Relaxed crystal structures

Pt2ZrS6 (P-31m), relaxed in r2SCAN+rVV10:
{"group": "P-31m", "cell": {"a": 6.056, "c": 5.989}, "sites": [["Zr", "1a", 0, 0, 0], ["Pt", "2c", "1/3", "2/3", 0], ["S", "6k", 0.3555, 0, 0.2337]]}

Pt2SnS6 (P-31m), relaxed in r2SCAN+rVV10:
{"group": "P-31m", "cell": {"a": 6.18, "c": 5.727}, "sites": [["Sn", "1a", 0, 0, 0], ["Pt", "2c", "1/3", "2/3", 0], ["S", "6k", 0.3539, 0, 0.2296]]}

ZrSn2S6 (P-31m), relaxed in r2SCAN+rVV10:
{"group": "P-31m", "cell": {"a": 6.371, "c": 5.987}, "sites": [["Zr", "1a", 0, 0, 0], ["Sn", "2c", "1/3", "2/3", 0], ["S", "6k", 0.3368, 0, 0.2438]]}

ZrOS (P3m1), relaxed in r2SCAN+rVV10:
{"group": "P3m1", "cell": {"a": 3.47, "c": 4.866}, "sites": [["Zr", "1a", 0, 0, 0], ["S", "1b", "1/3", "2/3", 0.3335], ["O", "1c", "2/3", "1/3", 0.8613]]}

ZrS4 (Cmmm), relaxed in r2SCAN+rVV10:
{"group": "Cmmm", "cell": {"a": 4.723, "b": 8.437, "c": 4.975}, "sites": [["Zr", "2a", 0, 0, 0], ["S", "4i", 0, 0.3604, 0], ["S", "4j", 0, 0.1218, 0.5]]}

Hf2ZrS6 (P-31m), relaxed in r2SCAN+rVV10:
{"group": "P-31m", "cell": {"a": 6.313, "c": 5.873}, "sites": [["Zr", "1a", 0, 0, 0], ["Hf", "2c", "1/3", "2/3", 0], ["S", "6k", 0.3362, 0, 0.2451]]}
